Relaxed surfaces of ScPd2 (P6222)

Miller indices refer to the conventional cell with roughly a = 5.0 Å, c = 7.0 Å. A slab's termination, or an adsorbate's site, needn't be the most stable one. Unless it was free, the lattice is the bulk crystal's, which may come from another functional.

A (11-21) slab (30 Pd and 15 Sc atoms), relaxed in r2SCAN+rVV10:
45
Lattice="8.5114 0 0 4.1974 7.4045 0 0 0 25.0424" pbc="T T F"
Sc 8.161 2.29 7.674
Pd 6.559 4.778 7.675
Pd 5.181 7.263 7.738
Pd 6.39 0.168 7.811
Pd 3.558 5.053 7.891
Sc 4.928 2.744 7.98
Sc 7.85 7.097 8.11
Pd 2.312 2.32 8.171
Pd 9.373 4.686 8.162
Sc 5.283 5.65 9.901
Pd 8.119 0.782 10.002
Pd 6.724 3.208 9.975
Pd 5.028 1.018 10.14
Sc 10.626 6.071 10.145
Pd 3.619 3.563 10.274
Pd 2.319 0.628 10.403
Pd 7.974 5.622 10.415
Sc 9.43 3.096 10.501
Sc 6.711 1.522 12.238
Pd 3.823 6.453 12.239
Pd 5.287 4.019 12.36
Sc 3.543 1.917 12.521
Pd 10.635 4.353 12.521
Pd 9.187 6.838 12.521
Pd 0.853 1.436 12.682
Pd 7.969 3.91 12.804
Sc 6.521 6.37 12.804
Sc 3.81 4.781 14.541
Pd 5.267 2.345 14.639
Pd 10.842 7.293 14.628
Pd 2.072 2.662 14.768
Pd 3.592 0.181 14.902
Sc 9.144 5.207 14.898
Pd 6.47 4.78 15.04
Sc 7.948 2.244 15.141
Pd 5.048 7.19 15.068
Sc 5.423 0.724 16.933
Pd 3.798 3.186 16.871
Pd 10.967 5.614 16.881
Sc 2.14 1.119 17.063
Pd 9.318 3.449 17.151
Pd 7.857 5.982 17.231
Pd 6.595 3.128 17.304
Pd 8.077 0.703 17.368
Sc 5.138 5.487 17.369

A (0001) slab (12 Pd and 6 Sc atoms), relaxed in r2SCAN+rVV10:
18
Lattice="4.9476 0 0 -2.4738 4.2848 0 0 0 26.4429" pbc="T T F"
Sc 1.237 2.142 7.393
Pd 3.698 0.746 7.522
Pd -1.224 3.538 7.522
Sc -1.237 2.142 9.743
Pd 1.251 0.754 9.757
Pd 1.222 3.53 9.757
Sc 2.474 0 12.056
Pd 0.004 1.457 12.074
Pd 2.47 2.828 12.074
Pd 3.684 0.725 14.369
Sc 1.237 2.142 14.387
Pd -1.21 3.56 14.369
Pd 1.279 0.707 16.686
Sc -1.237 2.142 16.7
Pd 1.195 3.578 16.686
Pd -0.022 1.455 18.921
Pd 2.495 2.83 18.921
Sc 2.474 0 19.05

A (11-24) slab (48 Pd and 24 Sc atoms), relaxed in r2SCAN+rVV10:
72
Lattice="8.5695 0 0 0 12.0781 0 0 0 25.3312" pbc="T T F"
Sc 6.29 10.03 7.669
Pd 0.6 10.212 7.664
Pd 3.436 10.186 7.664
Sc 0.135 5.828 7.824
Sc 6.487 1.683 7.94
Pd 5.956 6.073 7.877
Pd 3.052 6.208 7.864
Pd 0.688 1.711 8.028
Pd 3.58 1.846 8.01
Pd 7.765 8.135 8.913
Sc 2.029 8.314 8.925
Pd 1.731 4.008 9.009
Pd 4.905 8.275 9.001
Pd 7.32 3.926 9.063
Sc 4.446 4.029 9.076
Sc 2.091 11.794 9.207
Pd 4.943 11.806 9.215
Pd 7.687 11.79 9.212
Pd 0.615 6.168 10.367
Sc 6.355 6.228 10.393
Sc 0.098 1.939 10.528
Pd 5.883 1.949 10.51
Pd 3.464 6.211 10.498
Pd 2.98 1.995 10.618
Pd 0.597 9.762 10.688
Pd 3.439 9.836 10.716
Sc 6.367 9.705 10.779
Sc 2.052 4.232 11.732
Pd 7.738 4.135 11.843
Pd 4.9 4.153 11.778
Pd 1.611 11.955 11.898
Sc 4.373 12.006 11.943
Pd 7.269 11.978 11.923
Pd 7.775 7.743 12.077
Sc 2.079 7.753 12.154
Pd 4.932 7.775 12.171
Pd 0.648 2.112 13.16
Sc 6.364 2.134 13.177
Pd 3.491 2.144 13.254
Sc 0.088 9.959 13.388
Pd 2.984 9.987 13.408
Pd 5.896 10.011 13.433
Pd 3.453 5.752 13.488
Pd 0.615 5.734 13.553
Sc 6.337 5.655 13.599
Pd 4.882 0.125 14.643
Pd 7.724 0.051 14.616
Sc 2.082 0.182 14.552
Pd 7.265 7.892 14.713
Pd 7.749 3.676 14.833
Pd 1.599 7.938 14.821
Sc 4.383 7.948 14.803
Sc 2.07 3.659 14.938
Pd 4.899 3.719 14.964
Pd 0.658 10.16 16.116
Pd 3.402 10.175 16.119
Sc 6.376 10.171 16.124
Pd 0.62 1.612 16.33
Sc 0.161 5.858 16.255
Pd 6.016 5.88 16.322
Pd 3.035 5.961 16.268
Sc 6.314 1.573 16.406
Pd 3.48 1.752 16.418
Pd 7.865 8.041 17.321
Pd 4.973 8.176 17.303
Sc 2.202 8.204 17.391
Pd 7.337 3.68 17.467
Pd 1.671 3.814 17.454
Sc 4.419 4.059 17.507
Pd 4.885 11.753 17.668
Pd 7.721 11.779 17.668
Sc 2.005 11.935 17.662

A (11-22) slab (36 Pd and 18 Sc atoms), relaxed in r2SCAN+rVV10:
54
Lattice="8.5114 0 0 0 8.5695 0 0 0 25.6765" pbc="T T F"
Sc 3.056 2.081 7.5
Pd 3.186 4.982 7.458
Pd 3.165 7.863 7.547
Pd 5.539 1.205 7.767
Pd 5.686 6.871 7.796
Sc 5.574 4.204 7.887
Pd 8.026 5.103 8.2
Pd 8.136 7.957 8.275
Sc 8.074 2.164 8.35
Pd 1.609 3.632 9.288
Sc 1.606 6.482 9.309
Pd 1.669 0.838 9.354
Pd 4.217 2.692 9.806
Sc 4.208 8.46 9.828
Pd 4.232 5.604 9.89
Sc 6.781 6.516 10.176
Pd 6.708 0.858 10.319
Pd 6.758 3.68 10.286
Pd 0.303 5.115 11.379
Pd 0.221 7.954 11.387
Sc 0.247 2.215 11.489
Pd 2.76 1.317 11.827
Sc 2.781 4.21 11.796
Pd 2.704 6.987 11.791
Pd 5.261 7.931 12.245
Sc 5.297 2.223 12.269
Pd 5.304 5.096 12.325
Pd 7.289 0.811 13.352
Pd 7.331 3.646 13.432
Sc 7.295 6.508 13.407
Pd 1.321 5.602 13.85
Pd 1.377 2.703 13.885
Sc 1.3 8.494 13.881
Sc 3.834 6.5 14.187
Pd 3.778 0.83 14.298
Pd 3.86 3.669 14.289
Pd 5.884 5.143 15.358
Pd 5.834 7.965 15.391
Sc 5.811 2.231 15.501
Pd 8.361 1.319 15.787
Sc 8.385 4.175 15.848
Pd 8.375 6.977 15.87
Pd 2.411 5.123 16.323
Sc 2.475 2.197 16.367
Pd 2.472 7.917 16.389
Sc 4.518 6.449 17.326
Pd 4.456 3.672 17.401
Pd 4.566 0.819 17.477
Sc 7.018 8.488 17.79
Pd 6.906 2.586 17.88
Pd 7.054 5.49 17.91
Pd 0.916 3.579 18.129
Pd 0.895 0.698 18.219
Sc 1.025 6.366 18.177

A (21-32) slab (48 Pd and 24 Sc atoms), relaxed in r2SCAN+rVV10 with the first 27 atoms held:
72
Lattice="8.5114 0 0 -2.7594 11.7587 0 0 0 26.3914" pbc="T T F"
Pd -0.147 4.767 11.142
Pd 6.486 6.748 11.122
Pd 5.312 9.871 11.382
Pd 1.261 7.179 11.582
Sc -0.602 9.142 11.606
Sc 0.998 0.553 11.851
Sc 2.714 9.602 12.095
Pd 0.821 11.537 12.091
Pd 2.436 2.993 12.32
Pd 6.926 0.266 12.609
Pd 5.048 2.247 12.589
Pd 3.874 5.37 12.849
Pd -0.177 2.678 13.049
Sc 6.471 4.641 13.073
Sc 5.312 7.811 13.318
Sc 1.276 5.101 13.562
Pd -0.617 7.036 13.557
Pd -1.762 10.251 13.787
Pd 2.729 7.523 14.076
Pd 0.85 9.504 14.056
Pd 2.436 0.869 14.316
Sc 5.033 0.14 14.54
Pd 4.137 9.936 14.516
Sc 3.874 3.31 14.785
Sc 8.349 0.6 15.029
Pd 6.456 2.535 15.024
Pd 5.312 5.75 15.254
Sc -0.281 2.254 7.671
Pd 2.557 1.895 7.835
Sc 1.185 11.438 7.878
Pd 1.181 4.567 8.062
Pd 3.911 4.263 8.16
Pd 5.511 1.991 8.274
Pd 2.628 6.958 8.437
Pd 6.967 4.363 8.702
Sc 5.21 6.416 8.704
Sc 3.952 9.473 9.038
Sc -0.02 6.776 9.125
Pd -1.827 8.811 9.148
Pd 7.978 0.207 9.283
Pd 1.237 9.234 9.506
Pd -0.686 11.36 9.591
Pd 0.948 2.546 9.996
Pd 2.67 11.598 10.073
Sc 3.638 1.919 10.21
Sc 2.496 5.019 10.365
Sc 6.883 2.296 10.654
Pd 5.07 4.298 10.663
Pd 3.872 7.49 10.866
Pd 1.273 2.996 15.554
Pd -0.569 5.033 15.605
Pd -1.778 8.115 15.779
Pd 2.66 5.398 15.91
Sc 0.814 7.447 16.085
Sc -0.368 10.586 16.32
Sc 4.088 7.841 16.447
Pd 2.283 9.876 16.408
Pd 3.805 1.288 16.801
Pd 5.564 10.318 16.917
Pd 6.459 0.711 17.118
Pd 5.33 3.646 17.198
Pd 1.049 0.976 17.483
Sc -0.601 2.987 17.485
Sc 6.653 6.12 17.762
Sc 2.728 3.422 17.901
Pd 0.85 5.461 18.027
Pd -0.388 8.481 18.177
Pd 3.985 5.84 18.294
Pd 2.33 8.021 18.499
Pd 1.101 10.82 18.581
Pd 5.334 8.246 18.708
Sc 3.649 10.353 18.7

A (21-32) slab (48 Pd and 24 Sc atoms), relaxed in r2SCAN+rVV10 with the first 27 atoms held:
72
Lattice="8.5114 0 0 -2.7594 11.7587 0 0 0 26.4112" pbc="T T F"
Pd -0.177 2.678 11.113
Sc 6.471 4.641 11.137
Sc 5.312 7.811 11.382
Sc 1.276 5.101 11.626
Pd -0.617 7.036 11.621
Pd -1.762 10.251 11.851
Pd 2.729 7.523 12.14
Pd 0.85 9.504 12.12
Pd 2.436 0.869 12.38
Sc 5.033 0.14 12.604
Pd 4.137 9.936 12.579
Sc 3.874 3.31 12.849
Sc 8.349 0.6 13.093
Pd 6.456 2.535 13.088
Pd 5.312 5.75 13.318
Pd 1.291 3.022 13.607
Pd -0.588 5.003 13.587
Pd -1.762 8.127 13.847
Pd 2.699 5.435 14.046
Sc 0.836 7.398 14.071
Sc -0.324 10.567 14.316
Sc 4.152 7.857 14.56
Pd 2.259 9.793 14.555
Pd 3.874 1.249 14.785
Pd 6.486 0.502 15.054
Pd 5.605 10.28 15.074
Pd 5.312 3.626 15.314
Pd 8.112 0.232 7.788
Pd -0.411 11.542 7.753
Pd 1.168 2.508 8.041
Pd 1.444 9.407 8.025
Pd 5.426 0.099 8.2
Sc 3.733 1.961 8.263
Sc 2.442 5.097 8.547
Sc 7.036 2.38 8.66
Pd 5.146 4.415 8.706
Pd 3.886 7.413 8.978
Pd -0.182 4.788 9.207
Pd 6.548 6.871 9.201
Pd 5.411 9.71 9.375
Sc -0.563 9.152 9.592
Pd 1.249 7.128 9.654
Sc 1.055 0.528 9.957
Sc 2.804 9.573 10.166
Pd 0.871 11.526 10.195
Pd 2.464 2.99 10.429
Pd 6.962 0.213 10.596
Pd 5.129 2.272 10.613
Pd 3.846 5.377 10.933
Pd 1.254 0.918 15.474
Sc -0.607 2.897 15.527
Sc 6.735 6.075 15.757
Sc 2.689 3.351 16.007
Pd 0.807 5.286 16.012
Pd -0.401 8.649 16.25
Pd 4.136 5.819 16.543
Pd 2.188 7.757 16.478
Pd 1.195 10.855 16.864
Sc 3.737 10.192 17.011
Pd 5.604 8.233 17.092
Sc 5.27 1.6 17.305
Sc -1.536 10.777 17.417
Pd 7.849 0.973 17.518
Pd 6.807 4.042 17.707
Pd 2.72 1.291 17.862
Pd 0.917 3.289 18.008
Pd -0.475 6.607 18.102
Pd 3.961 3.744 18.372
Sc 2.061 5.621 18.43
Sc 1.067 8.831 18.58
Sc 5.514 6.064 18.838
Pd 3.511 7.847 18.825

A (11-20) slab (60 Pd and 30 Sc atoms), relaxed in r2SCAN+rVV10:
90
Lattice="8.5695 0 0 0 13.8515 0 0 0 27.2691" pbc="T T F"
Sc 0 0 7.718
Pd 2.806 0.1 7.791
Pd 5.764 13.751 7.791
Sc 2.163 4.595 8.644
Sc 6.407 9.256 8.644
Pd 5.253 4.833 8.685
Pd 3.316 9.019 8.685
Pd 0.842 2.164 8.811
Sc 6.468 2.354 8.76
Pd 7.99 4.524 8.772
Pd 0.579 9.327 8.772
Sc 2.101 11.497 8.76
Pd 7.727 11.687 8.811
Pd 3.673 2.472 8.882
Pd 4.896 11.38 8.882
Pd 7.066 6.897 9.632
Pd 1.504 6.955 9.632
Sc 4.285 6.926 9.87
Sc 4.285 0 10.046
Pd 7.142 0.178 10.147
Pd 1.427 13.673 10.147
Pd 3.678 4.472 10.978
Pd 4.891 9.38 10.978
Sc 6.5 4.648 11.105
Pd 0.901 4.727 11.117
Pd 7.669 9.125 11.117
Sc 2.07 9.204 11.105
Sc 2.198 2.28 11.246
Sc 6.372 11.572 11.246
Pd 5.166 2.19 11.266
Pd 7.985 2.463 11.298
Pd 0.584 11.389 11.298
Pd 3.404 11.662 11.266
Pd 2.825 6.786 12.197
Pd 5.744 7.065 12.197
Sc 0 6.926 12.252
Sc 0 0 12.539
Pd 2.845 0.123 12.6
Pd 5.724 13.729 12.6
Pd 7.98 4.513 13.506
Pd 5.124 4.731 13.508
Pd 3.446 9.12 13.508
Pd 0.59 9.339 13.506
Sc 2.224 4.607 13.581
Sc 6.345 9.245 13.581
Sc 6.509 2.319 13.688
Sc 2.06 11.532 13.688
Pd 0.839 2.194 13.761
Pd 3.695 2.413 13.763
Pd 4.875 11.439 13.763
Pd 7.731 11.657 13.761
Pd 7.13 6.803 14.669
Sc 4.285 6.926 14.73
Pd 1.44 7.048 14.669
Sc 4.285 0 15.017
Pd 7.11 0.139 15.072
Pd 1.46 13.712 15.072
Pd 3.701 4.463 15.972
Sc 6.483 4.646 16.023
Pd 0.881 4.736 16.003
Pd 7.688 9.116 16.003
Sc 2.087 9.206 16.023
Pd 4.869 9.388 15.972
Pd 5.185 2.199 16.152
Sc 2.215 2.278 16.164
Sc 6.355 11.573 16.164
Pd 3.384 11.652 16.152
Pd 7.963 2.454 16.291
Pd 0.606 11.398 16.291
Pd 2.858 6.748 17.122
Pd 5.712 7.104 17.122
Sc 0 6.926 17.223
Sc 0 0 17.399
Pd 2.781 0.029 17.637
Pd 5.788 13.823 17.637
Pd 7.958 4.454 18.388
Pd 0.611 9.397 18.388
Pd 3.706 2.401 18.497
Sc 2.183 4.571 18.509
Pd 5.127 4.762 18.458
Pd 3.442 9.09 18.458
Sc 6.386 9.28 18.509
Pd 4.864 11.45 18.497
Pd 0.969 2.093 18.584
Sc 6.448 2.33 18.625
Sc 2.122 11.521 18.625
Pd 7.601 11.759 18.584
Pd 7.091 6.825 19.478
Pd 1.479 7.026 19.478
Sc 4.285 6.926 19.551

A (20-21) slab (36 Pd and 18 Sc atoms), relaxed in r2SCAN+rVV10 with the first 18 atoms held:
54
Lattice="4.9476 0 0 2.4738 14.499 0 0 0 26.4979" pbc="T T F"
Sc 3.711 0.306 11.543
Pd 2.474 2.714 11.571
Pd 3.736 5.135 11.557
Pd 6.159 7.34 12.239
Sc 4.948 9.761 12.226
Pd 6.159 12.182 12.212
Pd 4.948 2.309 12.88
Sc 1.237 4.717 12.908
Pd 3.736 14.387 12.894
Sc 3.711 6.923 13.59
Pd 2.474 9.33 13.618
Pd 3.736 11.751 13.604
Sc 2.474 1.878 14.272
Pd 3.686 4.299 14.258
Pd 6.159 13.957 14.286
Pd 1.262 6.505 14.941
Pd 4.948 8.926 14.927
Sc 6.185 11.333 14.955
Sc 1.294 1.441 7.643
Pd 4.826 3.629 7.625
Pd 1.317 6.174 7.612
Pd 3.479 8.556 8.199
Sc 2.49 11.068 8.158
Pd 4.064 13.212 8.309
Pd 3.747 1.132 8.704
Pd 2.368 3.56 8.796
Sc 3.722 5.902 8.796
Pd 4.973 10.645 9.368
Sc 6.103 8.137 9.457
Pd 6.474 13.059 9.516
Pd 1.201 0.723 10.198
Sc 4.894 3.135 10.206
Pd 1.218 5.546 10.238
Pd 3.702 7.774 10.843
Pd 2.47 10.213 10.754
Sc 3.799 12.582 10.895
Sc 3.799 13.557 15.603
Pd 4.944 1.427 15.744
Pd 1.229 3.865 15.655
Pd 3.692 6.093 16.26
Sc 2.421 8.504 16.292
Pd 3.674 10.916 16.3
Sc 3.629 3.503 17.041
Pd 6.474 13.08 16.982
Pd 2.499 0.995 17.13
Sc 1.248 5.738 17.702
Pd 4.842 8.08 17.702
Pd 6.22 10.507 17.794
Pd 4.064 12.927 18.189
Sc 4.964 0.571 18.34
Pd 1.005 3.084 18.299
Pd 3.791 5.466 18.886
Pd 2.353 8.011 18.873
Sc 3.768 10.199 18.855

A (10-12) slab (24 Pd and 12 Sc atoms), relaxed in r2SCAN+rVV10:
36
Lattice="4.9476 0 0 0 11.0183 0 0 0 25.6548" pbc="T T F"
Pd 3.501 0.903 7.734
Pd 0.049 4.067 8.131
Sc 1.127 10.681 8.354
Pd 3.96 7.027 8.489
Sc 2.458 2.943 8.853
Sc 1.357 6.069 9.209
Pd 3.734 9.612 9.178
Pd 0.05 1.78 9.767
Pd 1.249 8.575 10.037
Pd 3.641 4.935 10.26
Pd 2.476 0.637 10.442
Pd 1.198 3.868 11.053
Sc 3.762 7.466 11.069
Sc 4.914 10.536 11.429
Pd 1.278 6.429 11.932
Sc 3.656 2.683 11.952
Pd 2.446 9.434 12.344
Pd 1.201 1.558 12.676
Pd 3.675 5.267 12.979
Pd 4.919 8.409 13.311
Pd 3.751 0.396 13.723
Sc 1.182 4.142 13.703
Sc 2.44 7.308 14.225
Pd 3.672 2.957 14.601
Sc 1.288 10.378 14.586
Pd 0.002 6.188 15.213
Pd 1.167 1.89 15.395
Pd 3.722 9.268 15.618
Pd 2.524 5.045 15.888
Sc 3.831 0.756 16.446
Pd 1.26 8.231 16.477
Sc 4.932 3.882 16.802
Pd 1.487 10.817 17.165
Sc 3.601 7.163 17.3
Pd 2.523 2.758 17.524
Pd 1.028 5.923 17.92

A (30-32) slab (48 Pd and 24 Sc atoms), relaxed in r2SCAN+rVV10 with the first 30 atoms held:
72
Lattice="4.9476 0 0 0 22.4751 0 0 0 24.6094" pbc="T T F"
Pd 2.474 9.593 10.297
Sc 2.474 17.073 10.324
Pd 2.474 2.079 10.351
Sc 3.711 11.988 10.544
Pd 3.686 19.485 10.531
Pd 3.736 4.491 10.558
Pd 1.212 6.625 11.438
Sc 1.237 14.122 11.424
Pd 1.262 21.62 11.411
Pd 0 1.557 11.618
Sc 0 9.037 11.645
Pd 0 16.518 11.671
Sc 1.237 3.952 11.865
Pd 1.212 11.449 11.851
Pd 1.262 18.93 11.878
Sc 3.711 6.086 12.745
Pd 3.736 13.583 12.731
Pd 3.686 21.064 12.758
Pd 2.474 15.995 12.938
Sc 2.474 1.001 12.965
Pd 2.474 8.482 12.992
Pd 3.686 3.413 13.172
Pd 3.736 10.894 13.198
Sc 3.711 18.391 13.185
Pd 1.262 5.547 14.052
Pd 1.212 13.028 14.079
Sc 1.237 20.525 14.065
Pd 0 0.445 14.312
Pd 0 7.959 14.258
Sc 0 15.44 14.285
Sc 3.88 15.707 7.627
Pd 3.647 0.722 7.704
Pd 3.529 8.334 7.697
Sc 2.466 10.786 7.733
Pd 2.546 3.214 7.841
Pd 2.455 17.864 7.816
Sc 3.637 5.537 7.932
Pd 3.987 12.885 8.031
Pd 3.875 20.408 7.977
Pd 1.366 15.265 8.612
Pd 1.188 0.121 8.756
Sc 1.169 7.76 8.805
Pd 0.052 10.273 8.948
Sc 0.021 2.56 8.984
Pd 4.938 17.671 8.994
Pd 1.135 5.144 9.133
Sc 1.319 20.029 9.144
Pd 1.451 12.662 9.226
Pd 3.701 7.138 10.103
Pd 3.71 14.677 10.108
Sc 3.716 22.13 10.095
Pd 1.227 2.9 14.506
Sc 1.242 10.383 14.515
Pd 1.237 17.836 14.501
Pd 3.924 19.851 15.384
Pd 3.609 4.894 15.476
Sc 3.793 12.484 15.465
Sc 2.495 7.478 15.625
Pd 2.464 14.842 15.616
Pd 2.526 22.24 15.661
Sc 3.643 2.278 15.804
Pd 3.662 9.917 15.853
Pd 3.84 17.248 15.997
Pd 1.402 12.105 16.633
Pd 1.513 19.628 16.579
Sc 1.163 4.501 16.677
Pd 0.072 6.824 16.769
Pd 4.929 14.649 16.793
Pd 1.056 1.704 16.913
Pd 1.173 9.316 16.905
Sc 4.939 21.728 16.876
Sc 1.406 16.806 16.983

A (22-41) slab (54 Pd and 27 Sc atoms), relaxed in r2SCAN+rVV10 with the first 27 atoms held:
81
Lattice="8.5695 0 0 4.2848 14.0706 0 0 0 25.4776" pbc="T T F"
Pd 5.013 8.008 11.103
Sc 10.712 8.003 11.128
Pd 7.841 7.999 11.152
Pd 3.556 10.28 11.509
Sc 6.427 10.276 11.533
Pd 9.298 10.271 11.558
Pd 2.828 5.513 11.939
Pd 5.742 5.513 11.939
Sc 8.57 5.513 11.939
Pd 0.729 0.755 12.321
Sc 6.427 0.75 12.345
Pd 3.556 0.746 12.37
Pd 7.841 3.027 12.726
Sc 2.142 3.023 12.751
Pd 5.013 3.019 12.776
Pd 5.742 12.331 13.157
Sc 8.57 12.331 13.157
Pd 11.397 12.331 13.157
Pd 9.298 7.573 13.538
Pd 3.556 7.564 13.588
Sc 6.427 7.568 13.563
Pd 7.841 9.845 13.944
Pd 5.013 9.836 13.993
Sc 10.712 9.841 13.969
Sc 4.285 5.078 14.375
Pd 7.112 5.078 14.375
Pd 10.027 5.078 14.375
Pd 3.546 1.503 7.632
Pd 0.758 1.425 7.656
Sc 6.529 1.611 7.652
Sc 2.06 3.755 7.957
Pd 7.869 3.822 8.046
Pd 5.111 3.882 8.015
Pd 5.996 13.021 8.291
Sc 8.658 13.143 8.329
Pd 11.622 13.092 8.267
Sc 6.456 8.431 8.72
Pd 3.456 8.231 8.762
Pd 9.258 8.367 8.803
Pd 5.004 10.618 9.116
Sc 10.721 10.581 9.053
Pd 7.83 10.727 9.108
Pd 10.122 5.891 9.397
Pd 7.049 5.989 9.417
Sc 4.292 5.895 9.543
Sc 2.135 1.102 9.933
Pd 5.018 1.143 9.939
Pd 7.821 1.192 9.991
Pd 3.535 3.429 10.281
Pd 9.316 3.443 10.383
Sc 6.423 3.467 10.362
Pd 10.125 12.7 10.639
Sc 4.331 12.745 10.689
Pd 7.193 12.758 10.774
Sc 2.144 0.296 14.779
Pd 7.787 0.306 14.782
Pd 4.975 0.361 14.793
Pd 3.477 2.609 15.112
Pd 9.252 2.564 15.248
Sc 6.389 2.659 15.189
Pd 7.204 11.85 15.541
Sc 4.351 11.967 15.581
Pd 10.12 11.976 15.633
Pd 7.798 7.142 16.011
Pd 4.961 7.164 15.981
Sc 10.719 7.23 16.038
Pd 9.142 9.464 16.333
Pd 3.401 9.586 16.369
Sc 6.302 9.433 16.493
Pd 3.007 4.797 16.802
Pd 5.927 4.759 16.846
Sc 8.621 4.773 16.752
Pd 0.677 0.132 17.177
Sc 6.401 0.085 17.217
Pd 7.813 13.916 17.22
Sc 2.184 2.235 17.519
Pd 4.915 2.299 17.466
Pd 7.702 2.495 17.571
Sc 8.771 11.461 17.863
Pd 5.966 11.747 17.906
Pd 11.696 11.864 17.959
